Relaxed surfaces of Hf2KN3 (P63/mmc)

Miller indices refer to the conventional cell with roughly a = 3.3 Å, c = 18.1 Å. A slab's termination, or an adsorbate's site, needn't be the most stable one. Unless it was free, the lattice is the bulk crystal's, which may come from another functional.

A (0001) slab (8 Hf, 4 K and 12 N atoms), relaxed in r2SCAN:
24
Lattice="3.2571 0 0 0 5.6415 0 0 0 33.6564" pbc="T T F"
K 0 5.577 8.019
N 1.629 0.918 9.909
N 0 3.796 9.961
Hf 0 1.906 10.832
Hf 1.629 4.695 10.923
N 0 0.012 12.322
N 1.629 2.817 12.296
Hf 1.629 0.947 13.711
Hf 0 3.764 13.729
N 0 1.888 14.688
N 1.629 4.703 14.687
K 0 0.005 16.825
K 1.629 2.826 16.831
N 0 1.882 18.969
N 1.629 4.709 18.968
Hf 1.629 0.943 19.928
Hf 0 3.768 19.945
N 1.629 2.833 21.334
N 0 5.638 21.361
Hf 0 1.874 22.734
Hf 1.629 4.727 22.825
N 1.629 0.975 23.695
N 0 3.739 23.747
K 1.629 2.757 25.637

A (0001) slab (4 Hf, 2 K and 6 N atoms), relaxed in r2SCAN with the first 5 atoms held:
12
Lattice="3.2571 0 0 -1.6286 2.8208 0 0 0 31.5155" pbc="T T F"
N 0 0 12.304
Hf 1.629 0.94 13.723
N 0 1.881 14.687
K 0 0 16.828
N 0 1.881 18.969
K 0 0 7.871
N 1.629 0.94 9.91
Hf 0 1.881 10.913
Hf 1.629 0.94 19.981
N 0 0 21.295
Hf 0 1.881 22.841
N 1.629 0.94 23.616
